Relaxed point defects in HfGeO4 (I41/a)

Each is one defect in a periodic cell, named by the atoms that it adds and removes. Nearby atoms may have rearranged, and its site needn't be the most stable one. Unless it was free, the lattice is the bulk crystal's, which may come from another functional.

P in place of one Ge atom (Ge15Hf16O64P, charge +1), loosely relaxed in r2SCAN:
96
Lattice="-9.7084 0 0 0 -9.7084 0 -4.8542 -4.8542 10.5205" pbc="T T T"
O -6.174 -9.331 0.443
O -3.537 -7.657 0.443
O -1.11 -9.252 0.517
O -8.598 -7.738 0.516
O -6.165 -4.508 0.454
O -1.321 -4.478 0.454
O -8.388 -2.802 0.453
O -3.544 -2.771 0.454
P -9.709 -8.493 1.316
Ge -4.855 -8.495 1.319
Hf -7.287 -6.061 1.34
Hf -2.435 -6.073 1.291
Ge -9.709 -3.641 1.31
Ge -4.854 -3.64 1.314
Hf -7.274 -1.208 1.292
Hf -2.424 -1.219 1.339
O -8.952 -9.606 2.111
O -10.468 -7.383 2.112
O -4.017 -9.815 2.176
O -5.692 -7.174 2.176
O -8.873 -4.959 2.186
O -3.987 -4.95 2.176
O -10.546 -2.322 2.186
O -5.722 -2.331 2.175
O -1.627 -9.852 3.111
O -6.467 -9.795 3.054
O -3.243 -7.193 3.053
O -8.083 -7.137 3.11
O -1.558 -5.006 3.068
O -6.427 -4.926 3.058
O -3.283 -2.355 3.058
O -8.151 -2.274 3.067
Hf -4.864 -10.92 3.939
Hf -4.846 -6.067 3.94
Ge -2.422 -3.673 3.916
Ge -7.288 -3.608 3.916
Hf -9.751 -10.926 3.974
Ge -7.278 -8.487 3.966
Ge -2.432 -8.501 3.966
Hf -9.664 -6.062 3.976
O -8.608 -9.345 4.794
O -3.752 -9.347 4.816
O -10.809 -7.644 4.794
O -5.958 -7.641 4.816
O -8.581 -4.474 4.801
O -3.729 -4.499 4.802
O -10.836 -2.806 4.8
O -5.98 -2.781 4.801
O -8.609 -11.767 5.712
O -3.75 -11.771 5.705
O -10.839 -10.071 5.719
O -5.992 -10.058 5.689
O -8.577 -6.918 5.72
O -3.717 -6.931 5.689
O -10.81 -5.223 5.713
O -5.959 -5.216 5.706
Ge -12.148 -10.932 6.582
Ge -7.293 -10.91 6.566
Hf -9.708 -8.495 6.584
Hf -4.856 -8.495 6.574
Ge -12.126 -6.079 6.567
Ge -7.27 -6.057 6.583
Hf -9.709 -3.64 6.575
Hf -4.854 -3.64 6.565
O -11.291 -12.247 7.437
O -6.431 -12.217 7.43
O -8.131 -9.599 7.444
O -11.286 -7.39 7.444
O -12.986 -4.771 7.43
O -8.126 -4.741 7.438
O -13 -9.632 7.46
O -6.418 -7.357 7.462
O -8.874 -12.22 8.349
O -10.567 -9.62 8.348
O -5.707 -9.597 8.334
O -8.85 -7.368 8.349
O -4.001 -7.392 8.334
O -10.542 -4.767 8.349
O -4.004 -12.248 8.356
O -5.704 -4.74 8.356
Hf -12.128 -13.391 9.175
Hf -7.288 -13.305 9.176
Ge -9.74 -10.927 9.236
Ge -4.861 -10.916 9.184
Hf -12.135 -8.503 9.21
Hf -7.282 -8.485 9.21
Ge -9.676 -6.061 9.235
Ge -4.848 -6.072 9.183
O -6.212 -11.722 10.039
O -13.206 -5.265 10.039
O -11.075 -11.79 10.083
O -13.262 -10.106 10.097
O -8.423 -10.065 10.093
O -10.995 -6.923 10.092
O -6.155 -6.882 10.097
O -8.342 -5.198 10.083

P in place of one Ge atom (Ge15Hf16O64P, charge -1), loosely relaxed in r2SCAN:
96
Lattice="-9.7084 0 0 0 -9.7084 0 -4.8542 -4.8542 10.5205" pbc="T T T"
O -1.353 -9.092 0.432
O -3.66 -7.556 0.403
O -8.718 -7.502 0.351
O -8.368 -2.781 0.439
O -6.204 -9.324 0.484
O -6.184 -4.494 0.474
O -1.298 -4.42 0.465
O -3.489 -2.74 0.463
Ge -4.857 -8.515 1.348
P -9.834 -8.358 1.327
Hf -7.317 -6.078 1.322
Hf -2.489 -5.998 1.283
Ge -4.823 -3.633 1.258
Hf -2.342 -1.166 1.307
Ge -9.654 -3.621 1.354
Hf -7.241 -1.259 1.397
O -10.609 -7.083 1.999
O -10.465 -2.248 2.149
O -3.86 -9.75 2.17
O -5.717 -7.174 2.163
O -8.886 -5.004 2.173
O -4.019 -4.917 2.206
O -5.626 -2.325 2.179
O -8.399 -9.96 2.647
O -1.497 -9.833 3.085
O -6.128 -9.737 3.087
O -8.156 -7.201 3.072
O -3.275 -7.192 3.059
O -6.446 -5.023 3.093
O -1.578 -4.943 3.076
O -8.13 -2.574 3.051
O -3.193 -2.325 3.082
Ge -7.34 -8.627 3.824
Ge -2.415 -8.53 3.89
Hf -9.714 -6.084 3.939
Hf -4.889 -6.129 3.945
Hf -4.769 -10.968 3.952
Hf -9.607 -10.939 3.965
Ge -7.246 -3.74 4.022
Ge -2.426 -3.662 3.988
O -10.808 -7.673 4.747
O -3.686 -9.368 4.818
O -6.043 -7.678 4.781
O -3.754 -4.516 4.826
O -10.789 -2.832 4.817
O -5.931 -2.815 4.801
O -8.596 -4.559 4.859
O -8.493 -9.375 4.992
O -8.555 -11.818 5.703
O -3.688 -11.804 5.703
O -10.777 -10.1 5.733
O -5.91 -10.124 5.74
O -8.651 -6.915 5.735
O -3.764 -6.931 5.705
O -10.87 -5.228 5.712
O -6.013 -5.209 5.704
Ge -12.12 -10.911 6.585
Ge -7.285 -10.9 6.567
Hf -9.682 -8.516 6.599
Hf -4.873 -8.51 6.556
Ge -12.165 -6.088 6.583
Ge -7.317 -6.081 6.564
Hf -9.738 -3.653 6.58
Hf -4.866 -3.63 6.578
O -11.319 -12.261 7.442
O -6.466 -12.257 7.403
O -12.972 -9.59 7.426
O -11.277 -7.386 7.425
O -6.426 -7.365 7.437
O -8.107 -9.63 7.514
O -13.02 -4.788 7.474
O -8.164 -4.779 7.463
O -8.906 -12.205 8.336
O -4.029 -12.206 8.315
O -8.833 -7.374 8.347
O -3.983 -7.341 8.33
O -5.703 -4.718 8.346
O -10.569 -9.629 8.355
O -5.657 -9.567 8.355
O -10.585 -4.755 8.355
Hf -12.176 -13.358 9.217
Hf -7.308 -13.297 9.18
Hf -12.125 -8.478 9.202
Hf -7.239 -8.467 9.217
Ge -9.68 -6.051 9.199
Ge -4.816 -6.02 9.189
Ge -9.737 -10.928 9.267
Ge -4.854 -10.919 9.257
O -6.346 -11.61 9.949
O -11.118 -11.764 10.065
O -13.248 -10.022 10.068
O -8.489 -9.96 10.119
O -10.956 -6.943 10.067
O -6.154 -6.82 10.061
O -13.251 -5.205 10.138
O -8.406 -5.167 10.083

P in place of one Ge atom (Ge15Hf16O64P, atomic moments summing to 0.7 μB), loosely relaxed in r2SCAN:
96
Lattice="-9.7084 0 0 0 -9.7084 0 -4.8542 -4.8542 10.5205" pbc="T T T"
O -6.138 -9.357 0.434
O -3.559 -7.626 0.436
O -1.314 -4.452 0.434
O -8.386 -2.819 0.433
O -6.173 -4.522 0.462
O -3.526 -2.751 0.461
O -1.117 -9.202 0.615
O -8.58 -7.78 0.614
Ge -4.849 -8.491 1.317
Hf -7.313 -6.092 1.343
Hf -2.433 -6.039 1.295
Ge -9.704 -3.637 1.314
Ge -4.848 -3.638 1.286
Hf -7.263 -1.235 1.293
Hf -2.386 -1.181 1.345
P -9.702 -8.492 1.536
O -8.873 -9.914 2.039
O -10.531 -7.06 2.04
O -3.993 -9.795 2.184
O -5.705 -7.187 2.184
O -8.844 -4.925 2.199
O -3.999 -4.922 2.197
O -5.698 -2.351 2.194
O -10.56 -2.344 2.197
O -6.435 -9.793 3.064
O -1.598 -9.843 3.125
O -3.262 -7.189 3.064
O -8.1 -7.14 3.124
O -6.43 -4.969 3.085
O -1.576 -4.927 3.075
O -8.122 -2.343 3.073
O -3.268 -2.305 3.085
Hf -9.695 -10.937 3.935
Hf -4.86 -10.925 3.943
Hf -4.838 -6.058 3.943
Hf -9.712 -6.044 3.934
Ge -7.272 -3.648 3.941
Ge -2.427 -3.625 3.943
Ge -7.262 -8.484 3.958
Ge -2.435 -8.498 3.96
O -8.592 -9.346 4.779
O -3.744 -9.348 4.822
O -10.812 -7.637 4.78
O -5.954 -7.634 4.822
O -8.582 -4.49 4.821
O -3.731 -4.482 4.815
O -10.824 -2.783 4.821
O -5.967 -2.792 4.814
O -8.592 -11.764 5.713
O -3.739 -11.769 5.721
O -10.821 -10.059 5.717
O -5.984 -10.058 5.697
O -8.586 -6.921 5.717
O -3.715 -6.925 5.697
O -10.816 -5.217 5.713
O -5.959 -5.214 5.722
Ge -12.124 -10.926 6.581
Ge -7.286 -10.907 6.575
Hf -9.703 -8.491 6.579
Hf -4.85 -8.492 6.579
Ge -12.122 -6.075 6.574
Ge -7.284 -6.056 6.581
Hf -9.703 -3.636 6.576
Hf -4.849 -3.637 6.579
O -11.287 -12.247 7.446
O -6.423 -12.215 7.432
O -8.124 -9.588 7.438
O -11.283 -7.395 7.437
O -12.983 -4.766 7.432
O -8.119 -4.734 7.445
O -12.993 -9.633 7.459
O -6.415 -7.349 7.46
O -10.57 -9.628 8.345
O -5.697 -9.589 8.331
O -8.838 -7.353 8.346
O -4.001 -7.392 8.331
O -10.542 -4.771 8.349
O -4.003 -12.252 8.377
O -8.865 -12.211 8.351
O -5.695 -4.73 8.376
Hf -12.136 -13.394 9.203
Hf -7.27 -13.294 9.203
Ge -9.739 -10.928 9.244
Ge -4.87 -10.92 9.193
Hf -12.137 -8.515 9.211
Hf -7.27 -8.468 9.212
Ge -9.668 -6.052 9.245
Ge -4.828 -6.061 9.193
O -6.248 -11.695 10.007
O -13.159 -5.285 10.006
O -11.071 -11.797 10.09
O -13.261 -10.126 10.1
O -8.449 -10.017 10.082
O -10.962 -6.963 10.08
O -6.146 -6.855 10.1
O -8.335 -5.184 10.089
